Relaxed structures: P6/mmm YSi2(11-20) on R-3m CuGaO2(01-12)

3 cells of YSi2(11-20) on 5 of CuGaO2(01-12), with [1-10-1] along [4-3-11]; the film is strained by +4.7% and +0.6% in the plane and −2.9% along its normal. The learned potential PET-MAD placed the film on the substrate, for up to three pairs of terminations. DFT then relaxed up to 6 Å on each side of the interface, with the rest of the substrate held and the rest of the film rigid, and the same atoms of each slab alone.

The strained slab of P6/mmm YSi2(11-20) alone (36 Si and 18 Y atoms), relaxed in r2SCAN+rVV10:
54
Lattice="-5.92 5.9763 0 -8.8799 -5.9763 0 0 0 23.04" pbc="T T F"
Si -7.552 -3.316 6.519
Si -12.059 -1.951 6.518
Si -4.165 0.04 6.518
Si -6.566 0.669 6.518
Si -11.072 2.033 6.518
Si -5.579 4.653 6.518
Y -9.312 -0.641 6.754
Y -1.419 1.351 6.754
Y -8.326 3.344 6.754
Y -5.859 -1.637 8.541
Y -12.765 0.355 8.541
Y -4.872 2.347 8.541
Si -8.641 -2.944 8.559
Si -10.97 -2.322 8.559
Si -3.077 -0.329 8.559
Si -7.654 1.04 8.559
Si -9.983 1.662 8.559
Si -6.668 5.024 8.559
Si -7.494 -3.325 10.544
Si -12.117 -1.943 10.544
Si -4.224 0.049 10.544
Si -6.508 0.66 10.544
Si -11.13 2.041 10.544
Si -5.521 4.644 10.544
Y -9.312 -0.642 10.563
Y -1.418 1.35 10.563
Y -8.325 3.342 10.563
Si -8.672 -2.93 12.499
Si -10.934 -2.341 12.495
Y -5.859 -1.638 12.495
Si -3.041 -0.349 12.495
Y -12.766 0.354 12.495
Si -7.685 1.055 12.499
Si -9.948 1.643 12.495
Y -4.873 2.346 12.495
Si -6.699 5.039 12.499
Si -7.52 -3.31 14.479
Si -12.082 -1.959 14.476
Y -9.313 -0.643 14.542
Si -4.188 0.033 14.476
Si -6.533 0.674 14.479
Y -1.419 1.349 14.542
Si -11.095 2.025 14.476
Y -8.326 3.342 14.542
Si -5.547 4.658 14.479
Y -5.859 -1.636 16.253
Y -12.766 0.356 16.253
Y -4.873 2.348 16.253
Si -8.601 -2.973 16.535
Si -11.013 -2.295 16.538
Si -3.119 -0.303 16.538
Si -7.614 1.011 16.535
Si -10.026 1.689 16.538
Si -6.627 4.995 16.535
